Relaxed structures from a DFT study of the etch step (*Ge)2GeF2 + HCl(g) → (*Ge)GeClF2 + *GeH (HCl breaking the Ge-Ge back bond; once the site has reacted with 1 HF) on Ge(100)-(2×1), with one H on each dimer atom

They can include metastable forms, forms that only their symmetry keeps from distorting, and reference structures, such as a clean host or a free molecule. Many lattices were held, and may come from another functional. Learned potentials proposed many of the starting structures, and made any amorphous part.

A slab (2 F, 56 Ge and 24 H atoms), relaxed in r2SCAN+rVV10 with the first 32 atoms held:
82
Lattice="11.3135 0 0 0 11.3135 0 0 0 27.5" pbc="T T F"
H 3.677 0.849 6.007
H 9.331 0.846 6
H 4.808 1.98 6.007
H 10.467 1.982 6
H 0.846 3.674 6
H 6.505 3.677 6.007
H 1.982 4.811 6
H 7.637 4.808 6.007
H 3.674 6.503 6
H 9.334 6.505 6.007
H 4.811 7.639 6
H 10.465 7.637 6.007
H 0.849 9.334 6.007
H 6.503 9.331 6
H 1.98 10.465 6.007
H 7.639 10.467 6
Ge 2.828 0 6.937
Ge 8.485 0 6.937
Ge 0 2.828 6.937
Ge 5.657 2.828 6.937
Ge 2.828 5.657 6.937
Ge 8.485 5.657 6.937
Ge 0 8.485 6.937
Ge 5.657 8.485 6.937
Ge 1.414 1.414 8.352
Ge 7.071 1.414 8.352
Ge 4.243 4.243 8.352
Ge 9.899 4.243 8.352
Ge 1.414 7.071 8.352
Ge 7.071 7.071 8.352
Ge 4.243 9.899 8.352
Ge 9.899 9.899 8.352
Ge 11.29 0.024 9.761
Ge 2.826 2.846 9.766
Ge 8.512 2.802 9.766
Ge 0.005 5.641 9.757
Ge 5.628 5.685 9.762
Ge 2.848 8.466 9.765
Ge 8.47 8.487 9.766
Ge 5.673 11.308 9.758
Ge 4.269 1.433 11.133
Ge 7.067 4.247 11.084
Ge 9.882 7.044 11.134
Ge 1.411 9.902 11.094
Ge 1.41 4.245 11.214
Ge 7.071 9.902 11.214
Ge 9.903 1.411 11.269
Ge 4.24 7.073 11.268
Ge 2.832 0.004 12.462
Ge 5.706 2.86 12.516
Ge 8.454 5.608 12.516
Ge 11.312 8.48 12.464
Ge 0.029 2.847 12.694
Ge 2.784 5.656 12.692
Ge 5.657 8.53 12.692
Ge 8.467 11.284 12.693
Ge 1.489 1.335 14.01
Ge 7.023 1.457 14.031
Ge 4.229 4.131 13.996
Ge 9.856 4.292 14.032
Ge 7.181 7.084 13.995
Ge 1.333 7.158 14.028
Ge 9.978 9.823 14.01
Ge 4.155 9.982 14.026
Ge 5.57 5.742 15.233
Ge 5.135 0.521 15.29
Ge 3.346 2.269 15.308
Ge 10.792 6.179 15.291
Ge 9.043 7.967 15.307
Ge 2.297 9.018 15.294
Ge 0.529 10.784 15.266
Ge 8.587 2.727 15.405
F 4.399 6.913 15.849
H 9.615 1.698 15.931
H 7.917 3.396 16.612
H 5.508 0.143 16.741
H 2.971 2.679 16.748
F 6.192 5.123 16.749
H 11.167 5.804 16.742
H 8.631 8.345 16.745
H 0.136 11.176 16.709
H 2.631 8.685 16.759

A slab (1 Cl, 2 F, 56 Ge and 25 H atoms), relaxed in r2SCAN+rVV10 with the first 32 atoms held:
84
Lattice="11.3135 0 0 0 11.3135 0 0 0 27.5" pbc="T T F"
H 3.677 0.849 6.007
H 9.331 0.846 6
H 4.808 1.98 6.007
H 10.467 1.982 6
H 0.846 3.674 6
H 6.505 3.677 6.007
H 1.982 4.811 6
H 7.637 4.808 6.007
H 3.674 6.503 6
H 9.334 6.505 6.007
H 4.811 7.639 6
H 10.465 7.637 6.007
H 0.849 9.334 6.007
H 6.503 9.331 6
H 1.98 10.465 6.007
H 7.639 10.467 6
Ge 2.828 0 6.937
Ge 8.485 0 6.937
Ge 0 2.828 6.937
Ge 5.657 2.828 6.937
Ge 2.828 5.657 6.937
Ge 8.485 5.657 6.937
Ge 0 8.485 6.937
Ge 5.657 8.485 6.937
Ge 1.414 1.414 8.352
Ge 7.071 1.414 8.352
Ge 4.243 4.243 8.352
Ge 9.899 4.243 8.352
Ge 1.414 7.071 8.352
Ge 7.071 7.071 8.352
Ge 4.243 9.899 8.352
Ge 9.899 9.899 8.352
Ge 11.291 0.023 9.762
Ge 2.826 2.845 9.766
Ge 8.514 2.801 9.768
Ge 0.005 5.641 9.759
Ge 5.631 5.684 9.762
Ge 2.85 8.464 9.765
Ge 8.469 8.486 9.765
Ge 5.673 11.307 9.758
Ge 4.267 1.431 11.132
Ge 7.069 4.247 11.089
Ge 9.881 7.044 11.134
Ge 1.412 9.9 11.093
Ge 1.41 4.243 11.218
Ge 7.068 9.898 11.216
Ge 9.906 1.411 11.271
Ge 4.243 7.071 11.269
Ge 2.833 0.002 12.462
Ge 5.706 2.855 12.514
Ge 8.458 5.609 12.523
Ge 11.312 8.481 12.461
Ge 0.029 2.848 12.7
Ge 2.78 5.662 12.696
Ge 5.656 8.527 12.7
Ge 8.47 11.279 12.69
Ge 1.491 1.334 14.011
Ge 7.025 1.45 14.025
Ge 4.222 4.119 13.991
Ge 9.862 4.297 14.044
Ge 7.197 7.089 14.008
Ge 1.328 7.163 14.03
Ge 9.979 9.821 14.008
Ge 4.151 9.982 14.03
Ge 5.55 5.754 15.215
Ge 5.141 0.518 15.292
Ge 3.348 2.26 15.314
Ge 10.803 6.181 15.311
Ge 9.057 7.974 15.327
Ge 2.29 9.024 15.296
Ge 0.523 10.79 15.269
Ge 8.548 2.759 15.405
F 4.368 6.949 15.761
H 9.539 1.769 16.056
H 7.788 3.475 16.527
H 5.515 0.139 16.742
H 11.213 5.804 16.747
H 0.125 11.19 16.708
H 2.971 2.678 16.751
F 6.047 5.18 16.821
H 8.634 8.382 16.751
H 2.625 8.692 16.76
H 7.42 5.533 17.895
Cl 8.511 5.731 18.566

A slab (1 Cl, 2 F, 56 Ge and 25 H atoms), relaxed in r2SCAN+rVV10 with the first 32 atoms held:
84
Lattice="11.3135 0 0 0 11.3135 0 0 0 27.5" pbc="T T F"
H 3.677 0.849 6.007
H 9.331 0.846 6
H 4.808 1.98 6.007
H 10.467 1.982 6
H 0.846 3.674 6
H 6.505 3.677 6.007
H 1.982 4.811 6
H 7.637 4.808 6.007
H 3.674 6.503 6
H 9.334 6.505 6.007
H 4.811 7.639 6
H 10.465 7.637 6.007
H 0.849 9.334 6.007
H 6.503 9.331 6
H 1.98 10.465 6.007
H 7.639 10.467 6
Ge 2.828 0 6.937
Ge 8.485 0 6.937
Ge 0 2.828 6.937
Ge 5.657 2.828 6.937
Ge 2.828 5.657 6.937
Ge 8.485 5.657 6.937
Ge 0 8.485 6.937
Ge 5.657 8.485 6.937
Ge 1.414 1.414 8.352
Ge 7.071 1.414 8.352
Ge 4.243 4.243 8.352
Ge 9.899 4.243 8.352
Ge 1.414 7.071 8.352
Ge 7.071 7.071 8.352
Ge 4.243 9.899 8.352
Ge 9.899 9.899 8.352
Ge 0.012 5.64 9.743
Ge 5.67 0.002 9.779
Ge 11.29 0.021 9.761
Ge 2.83 2.844 9.768
Ge 8.511 2.794 9.763
Ge 5.628 5.682 9.763
Ge 2.852 8.459 9.761
Ge 8.464 8.495 9.764
Ge 7.087 4.259 11.08
Ge 9.91 7.062 11.099
Ge 1.42 9.901 11.083
Ge 4.276 1.465 11.169
Ge 1.394 4.231 11.206
Ge 7.046 9.878 11.238
Ge 9.892 1.4 11.269
Ge 4.237 7.066 11.27
Ge 8.511 5.623 12.462
Ge 11.312 8.491 12.456
Ge 2.839 11.306 12.458
Ge 5.75 2.898 12.563
Ge 0.019 2.831 12.689
Ge 2.741 5.671 12.676
Ge 5.642 8.487 12.734
Ge 8.452 11.275 12.698
Ge 1.442 1.282 13.985
Ge 4.13 4.097 13.985
Ge 9.865 4.297 14.01
Ge 7.22 7.03 13.952
Ge 1.31 7.168 14.035
Ge 9.949 9.8 14.008
Ge 4.139 9.969 14.039
Ge 7.024 1.45 14.062
H 6.51 5.945 14.793
Ge 5.11 0.517 15.294
Ge 3.272 2.211 15.28
Ge 10.793 6.166 15.299
Ge 9.031 7.934 15.294
Ge 2.269 9.024 15.308
Ge 0.482 10.764 15.269
Ge 8.514 2.827 15.406
F 4.633 7.288 15.679
Ge 4.48 5.554 15.921
H 9.475 1.888 16.168
H 7.712 3.64 16.436
F 2.844 5.58 16.559
H 2.918 2.663 16.711
H 11.178 5.788 16.742
H 8.607 8.324 16.726
H 0.093 11.193 16.701
H 5.47 0.156 16.752
H 2.59 8.684 16.772
Cl 5.675 5.172 17.665

A slab (1 Cl, 2 F, 56 Ge and 25 H atoms), relaxed in r2SCAN+rVV10 with the first 32 atoms held:
84
Lattice="11.3135 0 0 0 11.3135 0 0 0 27.5" pbc="T T F"
H 3.677 0.849 6.007
H 9.331 0.846 6
H 4.808 1.98 6.007
H 10.467 1.982 6
H 0.846 3.674 6
H 6.505 3.677 6.007
H 1.982 4.811 6
H 7.637 4.808 6.007
H 3.674 6.503 6
H 9.334 6.505 6.007
H 4.811 7.639 6
H 10.465 7.637 6.007
H 0.849 9.334 6.007
H 6.503 9.331 6
H 1.98 10.465 6.007
H 7.639 10.467 6
Ge 2.828 0 6.937
Ge 8.485 0 6.937
Ge 0 2.828 6.937
Ge 5.657 2.828 6.937
Ge 2.828 5.657 6.937
Ge 8.485 5.657 6.937
Ge 0 8.485 6.937
Ge 5.657 8.485 6.937
Ge 1.414 1.414 8.352
Ge 7.071 1.414 8.352
Ge 4.243 4.243 8.352
Ge 9.899 4.243 8.352
Ge 1.414 7.071 8.352
Ge 7.071 7.071 8.352
Ge 4.243 9.899 8.352
Ge 9.899 9.899 8.352
Ge 11.29 0.022 9.763
Ge 2.827 2.844 9.766
Ge 8.512 2.801 9.765
Ge 0.009 5.64 9.758
Ge 5.627 5.685 9.761
Ge 2.846 8.465 9.765
Ge 8.471 8.485 9.766
Ge 5.673 11.308 9.758
Ge 4.271 1.433 11.134
Ge 7.067 4.246 11.082
Ge 9.89 7.045 11.133
Ge 1.412 9.901 11.097
Ge 1.413 4.244 11.218
Ge 7.073 9.903 11.212
Ge 9.904 1.413 11.269
Ge 4.237 7.071 11.267
Ge 2.833 0.003 12.462
Ge 5.706 2.861 12.519
Ge 8.463 5.603 12.505
Ge 0.003 8.479 12.472
Ge 0.029 2.849 12.696
Ge 2.783 5.659 12.702
Ge 5.653 8.531 12.684
Ge 8.468 11.285 12.692
Ge 1.493 1.337 14.011
Ge 7.023 1.456 14.034
Ge 4.224 4.125 14.004
Ge 9.853 4.291 14.036
Ge 7.195 7.093 13.968
Ge 1.327 7.152 14.048
Ge 9.979 9.827 14.011
Ge 4.156 9.981 14.025
Ge 5.636 5.704 15.209
Ge 5.137 0.518 15.291
Ge 3.347 2.262 15.32
Ge 10.778 6.177 15.305
Ge 9.041 7.971 15.303
Ge 2.296 9.022 15.297
Ge 0.529 10.788 15.27
Ge 8.611 2.7 15.406
H 9.659 1.656 15.859
F 4.503 6.895 15.927
H 5.511 0.136 16.74
H 7.985 3.324 16.657
F 6.288 5.064 16.701
H 8.608 8.347 16.735
H 0.141 11.176 16.714
H 2.975 2.663 16.759
H 11.118 5.808 16.76
H 2.645 8.699 16.762
H 3.434 6.228 17.188
Cl 2.594 5.583 17.937

A slab (1 Cl, 2 F, 56 Ge and 25 H atoms), relaxed in r2SCAN+rVV10 with the first 32 atoms held:
84
Lattice="11.3135 0 0 0 11.3135 0 0 0 27.5" pbc="T T F"
H 3.677 0.849 6.007
H 9.331 0.846 6
H 4.808 1.98 6.007
H 10.467 1.982 6
H 0.846 3.674 6
H 6.505 3.677 6.007
H 1.982 4.811 6
H 7.637 4.808 6.007
H 3.674 6.503 6
H 9.334 6.505 6.007
H 4.811 7.639 6
H 10.465 7.637 6.007
H 0.849 9.334 6.007
H 6.503 9.331 6
H 1.98 10.465 6.007
H 7.639 10.467 6
Ge 2.828 0 6.937
Ge 8.485 0 6.937
Ge 0 2.828 6.937
Ge 5.657 2.828 6.937
Ge 2.828 5.657 6.937
Ge 8.485 5.657 6.937
Ge 0 8.485 6.937
Ge 5.657 8.485 6.937
Ge 1.414 1.414 8.352
Ge 7.071 1.414 8.352
Ge 4.243 4.243 8.352
Ge 9.899 4.243 8.352
Ge 1.414 7.071 8.352
Ge 7.071 7.071 8.352
Ge 4.243 9.899 8.352
Ge 9.899 9.899 8.352
Ge 11.29 0.025 9.762
Ge 2.826 2.845 9.765
Ge 8.512 2.803 9.766
Ge 0.003 5.641 9.757
Ge 5.63 5.685 9.761
Ge 2.849 8.466 9.765
Ge 8.469 8.486 9.766
Ge 5.673 11.307 9.758
Ge 4.269 1.431 11.132
Ge 7.071 4.249 11.087
Ge 9.88 7.043 11.136
Ge 1.412 9.902 11.092
Ge 1.406 4.244 11.213
Ge 7.068 9.899 11.215
Ge 9.902 1.412 11.27
Ge 4.244 7.075 11.267
Ge 2.832 0.002 12.463
Ge 5.708 2.857 12.511
Ge 8.457 5.606 12.526
Ge -0.001 8.482 12.459
Ge 0.026 2.849 12.698
Ge 2.779 5.662 12.684
Ge 5.657 8.528 12.701
Ge 8.467 11.281 12.689
Ge 1.488 1.334 14.01
Ge 7.022 1.452 14.026
Ge 4.216 4.123 13.978
Ge 9.859 4.293 14.049
Ge 7.196 7.089 14.009
Ge 1.329 7.16 14.023
Ge 9.98 9.822 14.004
Ge 4.151 9.981 14.032
Ge 5.553 5.741 15.208
Ge 5.135 0.523 15.29
Ge 3.345 2.268 15.307
Ge 10.804 6.181 15.307
Ge 9.059 7.975 15.323
Ge 2.291 9.017 15.296
Ge 0.525 10.785 15.266
Ge 8.587 2.711 15.404
F 4.39 6.916 15.828
H 9.612 1.681 15.928
H 7.901 3.353 16.614
H 5.506 0.154 16.744
H 2.977 2.691 16.745
H 11.218 5.814 16.744
H 8.642 8.387 16.746
H 0.13 11.178 16.708
F 6.094 5.089 16.77
H 2.624 8.682 16.761
H 7.437 5.477 17.845
Cl 8.524 5.709 18.513

A slab (1 Cl, 2 F, 56 Ge and 25 H atoms), relaxed in r2SCAN+rVV10 with the first 32 atoms held:
84
Lattice="11.3135 0 0 0 11.3135 0 0 0 27.5" pbc="T T F"
H 3.677 0.849 6.007
H 9.331 0.846 6
H 4.808 1.98 6.007
H 10.467 1.982 6
H 0.846 3.674 6
H 6.505 3.677 6.007
H 1.982 4.811 6
H 7.637 4.808 6.007
H 3.674 6.503 6
H 9.334 6.505 6.007
H 4.811 7.639 6
H 10.465 7.637 6.007
H 0.849 9.334 6.007
H 6.503 9.331 6
H 1.98 10.465 6.007
H 7.639 10.467 6
Ge 2.828 0 6.937
Ge 8.485 0 6.937
Ge 0 2.828 6.937
Ge 5.657 2.828 6.937
Ge 2.828 5.657 6.937
Ge 8.485 5.657 6.937
Ge 0 8.485 6.937
Ge 5.657 8.485 6.937
Ge 1.414 1.414 8.352
Ge 7.071 1.414 8.352
Ge 4.243 4.243 8.352
Ge 9.899 4.243 8.352
Ge 1.414 7.071 8.352
Ge 7.071 7.071 8.352
Ge 4.243 9.899 8.352
Ge 9.899 9.899 8.352
Ge 0.012 5.641 9.743
Ge 5.67 0.003 9.781
Ge 11.288 0.024 9.761
Ge 2.83 2.845 9.768
Ge 8.51 2.795 9.763
Ge 5.627 5.683 9.763
Ge 2.85 8.46 9.762
Ge 8.464 8.496 9.764
Ge 7.089 4.263 11.081
Ge 9.913 7.065 11.099
Ge 1.419 9.904 11.084
Ge 4.276 1.468 11.17
Ge 1.394 4.232 11.205
Ge 7.05 9.881 11.24
Ge 9.892 1.403 11.269
Ge 4.237 7.067 11.27
Ge 8.515 5.626 12.463
Ge 0.003 8.493 12.459
Ge 2.84 11.307 12.46
Ge 5.755 2.899 12.565
Ge 0.021 2.832 12.691
Ge 2.74 5.672 12.675
Ge 5.646 8.487 12.731
Ge 8.458 11.276 12.701
Ge 1.446 1.284 13.99
Ge 4.13 4.097 13.979
Ge 9.867 4.3 14.012
Ge 7.218 7.029 13.95
Ge 1.311 7.166 14.039
Ge 9.953 9.8 14.013
Ge 4.143 9.967 14.037
Ge 7.03 1.45 14.064
H 6.506 5.943 14.788
Ge 5.118 0.513 15.293
Ge 3.282 2.209 15.283
Ge 10.791 6.169 15.303
Ge 9.026 7.936 15.292
Ge 2.274 9.024 15.31
Ge 0.486 10.764 15.272
Ge 8.523 2.825 15.41
F 4.659 7.279 15.742
Ge 4.461 5.542 15.924
H 9.495 1.884 16.155
H 7.732 3.627 16.458
F 2.808 5.585 16.521
H 2.933 2.657 16.717
H 11.167 5.79 16.748
H 8.599 8.325 16.723
H 0.102 11.189 16.707
H 5.474 0.153 16.752
H 2.599 8.688 16.775
Cl 5.601 5.071 17.683

A slab (1 Cl, 2 F, 56 Ge and 25 H atoms), relaxed in r2SCAN+rVV10 with the first 32 atoms held:
84
Lattice="11.3135 0 0 0 11.3135 0 0 0 27.5" pbc="T T F"
H 3.677 0.849 6.007
H 9.331 0.846 6
H 4.808 1.98 6.007
H 10.467 1.982 6
H 0.846 3.674 6
H 6.505 3.677 6.007
H 1.982 4.811 6
H 7.637 4.808 6.007
H 3.674 6.503 6
H 9.334 6.505 6.007
H 4.811 7.639 6
H 10.465 7.637 6.007
H 0.849 9.334 6.007
H 6.503 9.331 6
H 1.98 10.465 6.007
H 7.639 10.467 6
Ge 2.828 0 6.937
Ge 8.485 0 6.937
Ge 0 2.828 6.937
Ge 5.657 2.828 6.937
Ge 2.828 5.657 6.937
Ge 8.485 5.657 6.937
Ge 0 8.485 6.937
Ge 5.657 8.485 6.937
Ge 1.414 1.414 8.352
Ge 7.071 1.414 8.352
Ge 4.243 4.243 8.352
Ge 9.899 4.243 8.352
Ge 1.414 7.071 8.352
Ge 7.071 7.071 8.352
Ge 4.243 9.899 8.352
Ge 9.899 9.899 8.352
Ge 0.02 5.638 9.742
Ge 5.668 0.008 9.783
Ge 11.288 0.023 9.762
Ge 2.829 2.844 9.771
Ge 8.506 2.795 9.763
Ge 5.628 5.681 9.763
Ge 2.85 8.458 9.759
Ge 8.464 8.498 9.763
Ge 7.084 4.258 11.085
Ge 9.919 7.066 11.087
Ge 1.418 9.9 11.082
Ge 4.275 1.471 11.18
Ge 1.4 4.231 11.215
Ge 7.052 9.89 11.239
Ge 9.89 1.404 11.268
Ge 4.236 7.067 11.266
Ge 8.527 5.627 12.442
Ge 11.309 8.495 12.458
Ge 2.841 11.297 12.458
Ge 5.742 2.911 12.585
Ge 0.015 2.829 12.693
Ge 2.748 5.678 12.687
Ge 5.648 8.488 12.718
Ge 8.455 11.285 12.708
Ge 7.214 7.016 13.919
Ge 1.447 1.28 13.98
Ge 4.134 4.132 14.022
Ge 9.858 4.3 14.01
Ge 1.303 7.162 14.035
Ge 9.941 9.794 14.016
Ge 4.147 9.96 14.042
Ge 7.023 1.457 14.074
H 6.453 5.918 14.682
Ge 5.111 0.514 15.299
Ge 3.272 2.206 15.287
Ge 10.782 6.169 15.302
Ge 9.005 7.925 15.288
Ge 2.261 9.022 15.301
Ge 0.479 10.766 15.268
Ge 8.454 2.895 15.423
Ge 4.489 5.351 16.145
H 9.374 2.021 16.3
H 7.591 3.769 16.35
H 2.887 2.61 16.721
F 2.821 5.477 16.678
H 11.163 5.791 16.746
H 8.576 8.317 16.717
H 0.109 11.184 16.708
H 5.465 0.148 16.757
Cl 5.231 7.284 16.789
H 2.582 8.667 16.763
F 5.19 4.275 17.323

A slab (1 Cl, 2 F, 56 Ge and 25 H atoms), relaxed in r2SCAN+rVV10 with the first 32 atoms held:
84
Lattice="11.3135 0 0 0 11.3135 0 0 0 27.5" pbc="T T F"
H 3.677 0.849 6.007
H 9.331 0.846 6
H 4.808 1.98 6.007
H 10.467 1.982 6
H 0.846 3.674 6
H 6.505 3.677 6.007
H 1.982 4.811 6
H 7.637 4.808 6.007
H 3.674 6.503 6
H 9.334 6.505 6.007
H 4.811 7.639 6
H 10.465 7.637 6.007
H 0.849 9.334 6.007
H 6.503 9.331 6
H 1.98 10.465 6.007
H 7.639 10.467 6
Ge 2.828 0 6.937
Ge 8.485 0 6.937
Ge 0 2.828 6.937
Ge 5.657 2.828 6.937
Ge 2.828 5.657 6.937
Ge 8.485 5.657 6.937
Ge 0 8.485 6.937
Ge 5.657 8.485 6.937
Ge 1.414 1.414 8.352
Ge 7.071 1.414 8.352
Ge 4.243 4.243 8.352
Ge 9.899 4.243 8.352
Ge 1.414 7.071 8.352
Ge 7.071 7.071 8.352
Ge 4.243 9.899 8.352
Ge 9.899 9.899 8.352
Ge 5.666 0.016 9.746
Ge 11.287 0.023 9.764
Ge 2.832 2.847 9.771
Ge 8.509 2.799 9.765
Ge 0.02 5.636 9.774
Ge 5.627 5.68 9.765
Ge 2.847 8.455 9.759
Ge 8.478 8.481 9.762
Ge 7.065 4.239 11.091
Ge 9.877 7.028 11.147
Ge 1.407 9.885 11.082
Ge 4.269 1.44 11.15
Ge 7.088 9.943 11.166
Ge 9.903 1.42 11.271
Ge 1.45 4.251 11.25
Ge 4.251 7.084 11.267
Ge 2.815 11.306 12.446
Ge 8.428 5.602 12.532
Ge 11.311 8.469 12.468
Ge 5.742 2.836 12.551
Ge 5.664 8.599 12.609
Ge 0.017 2.866 12.695
Ge 8.472 11.28 12.691
Ge 2.827 5.685 12.76
Ge 7.136 7.16 13.898
Ge 1.437 1.296 13.976
Ge 4.228 4.057 14.037
Ge 9.958 9.795 14.013
Ge 4.151 9.977 13.996
Ge 7.026 1.417 14.077
Ge 9.826 4.28 14.059
Ge 1.304 7.144 14.064
H 6.013 6.423 14.659
Ge 5.105 0.491 15.308
Ge 3.269 2.184 15.293
Ge 10.732 6.18 15.313
Ge 8.97 7.958 15.29
Ge 2.296 9.015 15.282
Ge 0.509 10.757 15.262
Ge 8.715 2.575 15.406
H 9.807 1.489 15.574
Ge 5.469 4.799 16.044
F 7.17 5.177 16.269
H 2.854 2.615 16.713
H 8.552 8.348 16.722
H 2.674 8.693 16.741
H 0.153 11.152 16.713
H 5.456 0.089 16.754
H 8.267 3 16.804
H 11.101 5.827 16.77
F 5.502 3.35 17.038
Cl 4.43 6.247 17.252

A slab (1 Cl, 2 F, 56 Ge and 25 H atoms), relaxed in r2SCAN+rVV10 with the first 32 atoms held:
84
Lattice="11.3135 0 0 0 11.3135 0 0 0 27.5" pbc="T T F"
H 3.677 0.848 6.007
H 9.331 0.846 6
H 4.808 1.98 6.007
H 10.467 1.982 6
H 0.846 3.674 6
H 6.505 3.677 6.007
H 1.982 4.811 6
H 7.637 4.808 6.007
H 3.674 6.503 6
H 9.334 6.505 6.007
H 4.811 7.639 6
H 10.465 7.637 6.007
H 0.848 9.334 6.007
H 6.503 9.331 6
H 1.98 10.465 6.007
H 7.639 10.467 6
Ge 2.828 0 6.937
Ge 8.485 0 6.937
Ge 0 2.828 6.937
Ge 5.657 2.828 6.937
Ge 2.828 5.657 6.937
Ge 8.485 5.657 6.937
Ge 0 8.485 6.937
Ge 5.657 8.485 6.937
Ge 1.414 1.414 8.352
Ge 7.071 1.414 8.352
Ge 4.243 4.243 8.352
Ge 9.899 4.243 8.352
Ge 1.414 7.071 8.352
Ge 7.071 7.071 8.352
Ge 4.243 9.899 8.352
Ge 9.899 9.899 8.352
Ge 5.674 11.301 9.745
Ge 11.291 0.023 9.763
Ge 2.819 2.848 9.764
Ge 8.518 2.804 9.764
Ge 11.311 5.644 9.783
Ge 5.632 5.685 9.765
Ge 2.855 8.462 9.763
Ge 8.469 8.484 9.77
Ge 4.25 1.401 11.101
Ge 7.051 4.224 11.086
Ge 1.412 9.892 11.086
Ge 1.436 4.264 11.24
Ge 9.847 7.038 11.173
Ge 7.082 9.918 11.209
Ge 9.911 1.421 11.27
Ge 4.25 7.078 11.272
Ge 5.686 2.8 12.468
Ge 0.01 8.472 12.462
Ge 2.823 11.31 12.461
Ge 8.415 5.56 12.568
Ge 0.038 2.857 12.699
Ge 2.831 5.668 12.732
Ge 5.644 8.572 12.684
Ge 8.483 11.293 12.695
Ge 1.517 1.363 14.011
Ge 7.013 1.447 14.016
Ge 4.288 4.1 13.961
Ge 1.352 7.17 14.04
Ge 7.219 7.183 13.991
Ge 10.034 9.87 13.989
Ge 4.149 10.002 14.045
Ge 9.866 4.284 14.065
H 5.373 4.815 14.796
Ge 5.143 0.523 15.309
Ge 3.377 2.29 15.298
Ge 10.805 6.195 15.294
Ge 9.112 8.035 15.285
Ge 2.291 9.04 15.314
Ge 0.553 10.83 15.271
Ge 8.48 2.803 15.411
F 4.063 6.658 15.796
Ge 5.801 6.862 15.961
H 9.407 1.84 16.185
H 7.664 3.609 16.435
F 5.76 8.516 16.554
H 2.983 2.713 16.729
H 8.665 8.388 16.718
H 0.125 11.215 16.705
H 5.523 0.144 16.754
H 11.164 5.835 16.753
H 2.625 8.716 16.78
Cl 6.29 5.724 17.716
